Relaxed structures from a DFT study of these cases:
- N in place of one Pt atom 1.0 Å below the Si-terminated PtSi(011) surface; axes b < a < c
- N in place of one Pt atom 4.0 Å below the Si-terminated PtSi(011) surface; axes b < a < c

They can include metastable forms, forms that only their symmetry keeps from distorting, and reference structures, such as a clean host or a free molecule. Many lattices were held, and may come from another functional. Learned potentials proposed many of the starting structures, and made any amorphous part.

A slab (1 N, 31 Pt and 32 Si atoms), relaxed in rev-vdW-DF2 with the first 20 atoms held:
64
Lattice="8.9815 0 0 -1.863 8.7861 0 0 0 24.9" pbc="T T F"
Si 0.197 2.176 5.5
Si 5.962 3.749 5.5
Si 3.756 6.569 5.5
Si 0.54 8.143 5.5
Pt 2.426 1.629 6.359
Pt 6.959 1.682 6.359
Pt 5.985 6.022 6.359
Pt 1.537 6.075 6.359
Pt -0.69 4.241 6.709
Pt 3.758 4.189 6.709
Pt -1.664 8.582 6.709
Pt 2.869 8.634 6.709
Si 4.755 2.121 7.567
Si 1.539 3.695 7.567
Si -0.667 6.514 7.567
Si 5.098 8.088 7.567
Si 1.659 0.991 8.597
Si 7.425 2.565 8.597
Si 5.218 5.384 8.597
Si 2.002 6.958 8.597
Pt 3.862 0.472 9.497
Pt 8.392 0.517 9.513
Pt 7.425 4.872 9.489
Pt 2.986 4.928 9.563
Pt 5.216 3.041 9.827
Pt 0.725 3.078 9.762
Pt -0.212 7.425 9.8
Pt 4.287 7.486 9.79
Si 2.975 2.559 10.605
Si 6.535 6.961 10.617
Si 6.157 0.946 10.716
Si 0.746 5.345 10.671
Si -0.161 1.433 11.725
Si 6.585 4.239 11.717
Si 1.227 8.655 11.74
Si 3.409 5.851 11.778
Pt -0.16 3.745 12.503
Pt 4.396 3.753 12.648
Pt -1.001 8.153 12.572
Pt 3.415 8.15 12.654
Pt 2.141 1.941 12.769
Pt 5.71 6.337 12.76
Pt 1.201 6.313 12.881
Pt 6.671 1.869 12.977
Si 2.076 4.181 13.706
Si -1.051 5.822 13.695
Si 4.389 1.455 13.767
Si 5.779 8.594 13.873
Si 0.949 0.455 14.861
Si 7.822 3.086 14.895
Si 4.682 4.63 14.952
Si 2.387 7.611 15.049
Pt 4.674 7.072 15.411
Pt 1.107 2.76 15.52
Pt 3.196 0.875 15.701
Pt 0.048 7.074 15.69
Pt 5.624 2.468 15.776
Pt 2.42 5.247 15.803
Pt 6.915 5.225 15.786
Si 6.69 0.463 16.608
Si 6.783 7.579 16.592
Si 3.378 3.088 16.73
Si 0.157 4.71 16.696
N 8.042 0.059 17.547

A slab (1 N, 31 Pt and 32 Si atoms), relaxed in rev-vdW-DF2 with the first 20 atoms held:
64
Lattice="8.9815 0 0 -1.863 8.7861 0 0 0 24.9" pbc="T T F"
Si 0.197 2.176 5.5
Si 5.962 3.749 5.5
Si 3.756 6.569 5.5
Si 0.54 8.143 5.5
Pt 2.426 1.629 6.359
Pt 6.959 1.682 6.359
Pt 5.985 6.022 6.359
Pt 1.537 6.075 6.359
Pt -0.69 4.241 6.709
Pt 3.758 4.189 6.709
Pt -1.664 8.582 6.709
Pt 2.869 8.634 6.709
Si 4.755 2.121 7.567
Si 1.539 3.695 7.567
Si -0.667 6.514 7.567
Si 5.098 8.088 7.567
Si 1.659 0.991 8.597
Si 7.425 2.565 8.597
Si 5.218 5.384 8.597
Si 2.002 6.958 8.597
Pt 3.868 0.469 9.494
Pt 8.391 0.522 9.524
Pt 2.982 4.925 9.543
Pt 7.425 4.867 9.488
Pt 5.209 3.044 9.822
Pt 0.728 3.074 9.768
Pt -0.219 7.431 9.799
Pt 4.295 7.484 9.8
Si 2.975 2.553 10.601
Si 6.54 6.953 10.62
Si 6.157 0.953 10.704
Si 0.748 5.35 10.66
Si 6.583 4.231 11.71
Si 1.211 8.656 11.727
Si -0.184 1.413 11.754
Si 3.412 5.847 11.761
Pt -0.175 3.748 12.502
Pt 4.387 3.74 12.617
Pt -1.005 8.15 12.592
Pt 3.387 8.139 12.662
Pt 2.12 1.946 12.765
Pt 5.713 6.328 12.774
Pt 1.214 6.304 12.852
Pt 6.656 1.841 12.963
Si 2.104 4.207 13.7
Si -1.028 5.843 13.703
Si 4.381 1.459 13.778
Si 5.663 8.494 13.845
Si 1.147 0.5 14.842
Si 7.885 3.12 14.864
Si 4.683 4.61 14.915
Si 2.448 7.637 15.118
N 8.45 0.165 15.313
Pt 1.176 2.823 15.491
Pt 4.609 6.945 15.589
Pt 0.169 7.032 15.617
Pt 5.688 2.498 15.709
Pt 6.904 5.206 15.737
Pt 3.289 0.908 15.779
Pt 2.451 5.22 15.833
Si 6.916 0.499 16.433
Si 6.825 7.531 16.561
Si 0.173 4.738 16.687
Si 3.446 3.121 16.757

A slab (1 N, 31 Pt and 32 Si atoms), relaxed in rev-vdW-DF2 with the first 20 atoms held:
64
Lattice="8.9815 0 0 -1.863 8.7861 0 0 0 24.9" pbc="T T F"
Si 0.197 2.176 5.5
Si 5.962 3.749 5.5
Si 3.756 6.569 5.5
Si 0.54 8.143 5.5
Pt 2.426 1.629 6.359
Pt 6.959 1.682 6.359
Pt 5.985 6.022 6.359
Pt 1.537 6.075 6.359
Pt -0.69 4.241 6.709
Pt 3.758 4.189 6.709
Pt -1.664 8.582 6.709
Pt 2.869 8.634 6.709
Si 4.755 2.121 7.567
Si 1.539 3.695 7.567
Si -0.667 6.514 7.567
Si 5.098 8.088 7.567
Si 1.659 0.991 8.597
Si 7.425 2.565 8.597
Si 5.218 5.384 8.597
Si 2.002 6.958 8.597
Pt 7.429 4.827 9.425
Pt 3.885 0.427 9.512
Pt 8.341 0.536 9.455
Pt 2.948 4.951 9.508
Pt 0.738 3.077 9.785
Pt 5.163 3.073 9.79
Pt -0.296 7.431 9.796
Pt 4.396 7.396 9.947
Si 6.136 0.936 10.628
Si 2.956 2.543 10.622
Si 0.718 5.363 10.635
Si 6.587 6.94 10.899
Si -0.201 1.5 11.658
Si 6.493 4.134 11.664
Si 1.219 8.647 11.724
Si 3.417 5.864 11.773
N 6.544 5.78 12.21
Pt -0.162 3.695 12.552
Pt 4.237 3.781 12.601
Pt -1.062 8.343 12.6
Pt 3.446 8.096 12.678
Pt 2.172 1.926 12.824
Pt 6.575 1.918 12.799
Pt 1.099 6.338 12.811
Si -1.234 6.046 13.462
Si 5.687 8.473 13.62
Si 4.384 1.464 13.728
Si 2.004 4.213 13.693
Si 7.939 3.233 14.823
Si 4.699 4.796 14.775
Si 1.164 0.431 14.91
Si 2.481 7.613 14.938
Pt 4.79 7.119 15.454
Pt 5.659 2.69 15.565
Pt 1.216 2.751 15.615
Pt 6.967 5.344 15.579
Pt 0.226 7.083 15.605
Pt 7.864 0.923 15.697
Pt 3.409 0.942 15.82
Pt 2.449 5.3 15.763
Si 5.674 0.42 16.707
Si 3.475 3.264 16.707
Si 0.188 4.803 16.676
Si 6.962 7.612 16.656

A slab (1 N, 31 Pt and 32 Si atoms), relaxed in rev-vdW-DF2 with the first 20 atoms held:
64
Lattice="8.9815 0 0 -1.863 8.7861 0 0 0 24.9" pbc="T T F"
Si 0.197 2.176 5.5
Si 5.962 3.749 5.5
Si 3.756 6.569 5.5
Si 0.54 8.143 5.5
Pt 2.426 1.629 6.359
Pt 6.959 1.682 6.359
Pt 5.985 6.022 6.359
Pt 1.537 6.075 6.359
Pt -0.69 4.241 6.709
Pt 3.758 4.189 6.709
Pt -1.664 8.582 6.709
Pt 2.869 8.634 6.709
Si 4.755 2.121 7.567
Si 1.539 3.695 7.567
Si -0.667 6.514 7.567
Si 5.098 8.088 7.567
Si 1.659 0.991 8.597
Si 7.425 2.565 8.597
Si 5.218 5.384 8.597
Si 2.002 6.958 8.597
Pt 7.452 4.869 9.414
Pt 8.349 0.541 9.501
Pt 2.944 4.919 9.523
Pt 3.854 0.446 9.557
Pt 0.717 3.117 9.777
Pt 5.153 3.061 9.79
Pt -0.231 7.455 9.795
Pt 4.323 7.392 9.893
Si 6.107 0.933 10.636
Si 2.918 2.562 10.629
Si 0.811 5.398 10.689
Si 6.599 6.955 10.661
Si 6.459 4.13 11.596
Si -0.255 1.547 11.677
Si 1.151 8.621 11.777
N 6.218 5.863 12.074
Si 4.349 6.045 12.053
Pt -0.306 3.763 12.55
Pt 4.135 3.768 12.598
Pt -1.178 8.341 12.6
Pt 3.347 8.075 12.73
Pt 2.05 1.945 12.81
Pt 6.494 1.922 12.816
Pt 0.918 6.339 12.889
Si 7.532 6.071 13.411
Si 1.944 4.274 13.636
Si 5.604 8.546 13.641
Si 4.281 1.475 13.729
Si 7.822 3.235 14.832
Si 4.571 4.766 14.827
Si 1.068 0.411 14.912
Si 2.35 7.588 14.938
Pt 4.679 7.129 15.444
Pt 6.848 5.355 15.547
Pt 5.555 2.677 15.588
Pt 1.103 2.75 15.574
Pt 7.768 0.923 15.725
Pt 0.121 7.083 15.682
Pt 3.3 0.937 15.814
Pt 2.337 5.285 15.772
Si 5.562 0.403 16.712
Si 3.348 3.242 16.723
Si 0.069 4.792 16.652
Si 6.842 7.613 16.663
